Relaxed structures: P4/nmm WO3(001) on Pnma CaTiO3(010)

1 cell of WO3(001) on 1 of CaTiO3(010), with [010] along [001]; the film is strained by +2.7% and +1.1% in the plane and −2.6% along its normal. The learned potential PET-MAD placed the film on the substrate, for up to three pairs of terminations. DFT then relaxed up to 6 Å on each side of the interface, with the rest of the substrate held and the rest of the film rigid, and the same atoms of each slab alone.

The interface (10 Ca, 66 O, 10 Ti and 12 W atoms), relaxed in r2SCAN+rVV10:
98
Lattice="5.3625 0 0 0 5.4441 0 0 0 56" pbc="T T F"
O 3.849 1.16 7.064
O 4.197 3.883 7.061
Ti 5.262 0.09 7.42
Ti 2.783 2.813 7.42
O 1.206 1.425 7.586
O 1.479 4.148 7.587
Ca 2.592 0.178 9.089
Ca 0.092 2.899 9.089
O 3.115 2.633 9.226
O 4.931 5.353 9.225
O 1.131 1.59 10.801
O 1.552 4.312 10.803
Ti 2.668 2.653 11.141
Ti 0.013 5.375 11.142
O 3.813 1.172 11.444
O 4.233 3.894 11.445
O 0.408 0.099 13.011
Ca 5.319 2.497 13.011
O 2.273 2.821 13.011
Ca 2.725 5.219 13.011
O 3.803 1.143 14.612
O 4.24 3.865 14.612
Ti 0 0 14.916
Ti 2.681 2.722 14.916
O 1.122 1.579 15.22
O 1.559 4.302 15.22
Ca 2.637 0.225 16.821
O 3.089 2.623 16.821
Ca 0.044 2.947 16.821
O 4.954 5.345 16.821
O 1.122 1.579 18.422
O 1.559 4.302 18.422
Ti 0 0 18.726
Ti 2.681 2.722 18.726
O 3.803 1.143 19.03
O 4.24 3.865 19.03
O 0.403 0.102 20.604
Ca 5.334 2.5 20.608
O 2.284 2.822 20.603
Ca 2.708 5.207 20.593
O 3.767 1.094 22.185
O 4.268 3.828 22.249
Ti 5.341 0.069 22.587
Ti 2.714 2.758 22.589
O 1.091 1.604 22.826
O 1.572 4.304 22.82
Ca 2.702 0.242 24.259
Ca 5.353 3.047 24.287
O 3.136 2.51 24.382
O 4.933 5.372 24.401
O 1.613 4.157 25.863
O 0.246 2.643 27.618
W 1.638 3.996 27.57
O 2.983 2.664 27.724
O 2.998 5.441 27.723
O 0.257 5.427 27.821
W 4.319 1.282 28.073
O 1.611 4.039 29.727
O 4.305 1.359 29.81
W 1.403 4.047 31.498
O 0.222 2.717 31.688
O 2.916 2.679 31.711
O 0.26 5.43 31.677
O 2.926 5.412 31.711
W 4.084 1.318 31.864
O 4.301 1.317 33.647
O 1.608 4.041 33.569
W 1.402 4.051 35.35
O 0.222 2.717 35.505
O 2.916 2.679 35.528
O 0.26 5.43 35.494
O 2.926 5.412 35.529
W 4.084 1.318 35.682
O 1.608 4.041 37.386
O 4.301 1.317 37.464
W 1.402 4.051 39.168
O 0.222 2.717 39.323
O 2.916 2.679 39.346
O 0.26 5.43 39.312
O 2.926 5.412 39.346
W 4.084 1.318 39.499
O 1.608 4.041 41.204
O 4.301 1.317 41.282
W 1.402 4.051 42.985
O 0.222 2.717 43.14
O 0.26 5.43 43.129
O 2.916 2.679 43.163
O 2.926 5.412 43.164
W 4.084 1.318 43.317
O 1.665 4.057 45.033
O 4.297 1.316 45.093
W 1.547 4.05 46.763
O 0.347 2.72 47.076
O 0.351 5.38 47.088
O 2.964 2.723 47.169
O 2.968 5.369 47.176
W 4.197 1.327 47.33
O 4.389 1.329 49.008

The strained slab of P4/nmm WO3(001) alone (36 O and 12 W atoms), relaxed in r2SCAN+rVV10:
48
Lattice="5.3625 0 0 0 5.4441 0 0 0 38.4" pbc="T T F"
O 1.645 4.058 7.617
W 1.638 3.891 9.296
O 0.258 2.642 9.468
O 3.021 2.642 9.478
O 0.281 5.436 9.539
O 2.996 5.436 9.548
W 4.319 1.199 9.871
O 1.62 4.005 11.526
O 4.323 1.289 11.605
W 1.418 4.007 13.29
O 2.931 2.637 13.517
O 0.238 2.675 13.494
O 0.276 5.388 13.483
O 2.941 5.37 13.517
W 4.1 1.276 13.671
O 1.623 3.999 15.375
O 4.316 1.275 15.453
W 1.417 4.009 17.157
O 2.931 2.637 17.335
O 0.238 2.675 17.312
O 0.276 5.388 17.301
O 2.941 5.37 17.335
W 4.1 1.276 17.488
O 1.623 3.999 19.193
O 4.316 1.275 19.27
W 1.417 4.009 20.974
O 0.238 2.675 21.129
O 0.276 5.388 21.118
O 2.931 2.637 21.152
O 2.941 5.37 21.153
W 4.1 1.276 21.306
O 1.623 3.999 23.01
O 4.316 1.275 23.088
W 1.417 4.009 24.792
O 0.238 2.675 24.947
O 0.276 5.388 24.936
O 2.931 2.637 24.97
O 2.941 5.37 24.97
W 4.1 1.276 25.123
O 1.68 4.015 26.84
O 4.313 1.274 26.899
W 1.563 4.008 28.57
O 0.363 2.678 28.883
O 0.367 5.338 28.895
O 2.98 2.681 28.975
O 2.984 5.327 28.983
W 4.213 1.285 29.136
O 4.405 1.288 30.814

The interface (10 Ca, 66 O, 10 Ti and 12 W atoms), relaxed in r2SCAN+rVV10:
98
Lattice="5.3625 0 0 0 5.4441 0 0 0 56" pbc="T T F"
O 3.027 2.587 6.891
O 5.021 5.307 6.891
Ca 2.774 0.259 7.101
Ca 5.277 2.984 7.101
O 1.096 1.595 8.507
O 1.587 4.319 8.507
Ti 0.003 0.055 8.743
Ti 2.682 2.776 8.742
O 3.775 1.091 9.056
O 4.27 3.814 9.055
O 0.396 0.098 10.702
Ca 5.337 2.506 10.728
O 2.286 2.821 10.703
Ca 2.708 5.226 10.728
O 3.803 1.143 12.285
O 4.24 3.865 12.285
Ti 0 0 12.589
Ti 2.681 2.722 12.589
O 1.122 1.579 12.893
O 1.559 4.302 12.893
Ca 2.637 0.225 14.494
O 3.089 2.623 14.494
Ca 0.044 2.947 14.494
O 4.954 5.345 14.494
O 1.122 1.579 16.095
O 1.559 4.302 16.095
Ti 0 0 16.399
Ti 2.681 2.722 16.399
O 3.803 1.143 16.703
O 4.24 3.865 16.703
O 0.408 0.099 18.304
Ca 5.319 2.497 18.304
O 2.273 2.821 18.304
Ca 2.725 5.219 18.304
O 3.814 1.174 19.875
O 4.23 3.896 19.868
Ti 2.678 2.66 20.205
Ti 0.015 5.38 20.168
O 1.131 1.585 20.522
O 1.546 4.313 20.519
O 3.115 2.648 22.114
O 4.904 5.346 22.091
Ca 2.598 0.188 22.21
Ca 0.086 2.894 22.212
O 1.211 1.412 23.675
O 1.456 4.163 23.695
Ti 5.291 0.084 23.869
Ti 2.776 2.823 23.98
O 3.884 1.181 24.284
O 4.182 3.916 24.322
O 2.037 2.693 25.969
O 0.485 1.282 27.723
W 1.722 2.673 27.651
O 0.486 4.067 27.744
O 3.219 1.285 27.913
O 3.22 4.067 27.917
W 4.428 5.396 28.157
O 1.818 2.678 29.795
O 4.59 5.4 29.894
W 1.638 2.675 31.571
O 0.497 1.294 31.749
O 3.163 1.312 31.784
O 0.459 4.007 31.761
O 3.153 4.045 31.784
W 4.321 5.406 31.937
O 1.845 2.683 33.642
O 4.538 5.407 33.719
W 1.639 2.673 35.423
O 0.497 1.294 35.567
O 3.163 1.312 35.601
O 0.459 4.007 35.578
O 3.153 4.045 35.601
W 4.321 5.406 35.755
O 1.845 2.683 37.459
O 4.538 5.407 37.537
W 1.639 2.673 39.24
O 0.497 1.294 39.384
O 3.163 1.312 39.419
O 0.459 4.007 39.396
O 3.153 4.045 39.419
W 4.321 5.406 39.572
O 1.845 2.683 41.277
O 4.538 5.407 41.354
W 1.639 2.673 43.058
O 0.497 1.294 43.202
O 3.163 1.312 43.236
O 0.459 4.007 43.213
O 3.153 4.045 43.236
W 4.321 5.406 43.39
O 1.902 2.667 45.106
O 4.534 5.408 45.166
W 1.784 2.675 46.836
O 0.585 4.004 47.149
O 0.589 1.344 47.161
O 3.206 1.355 47.249
O 3.201 4.001 47.242
W 4.435 5.397 47.403
O 4.626 5.395 49.081
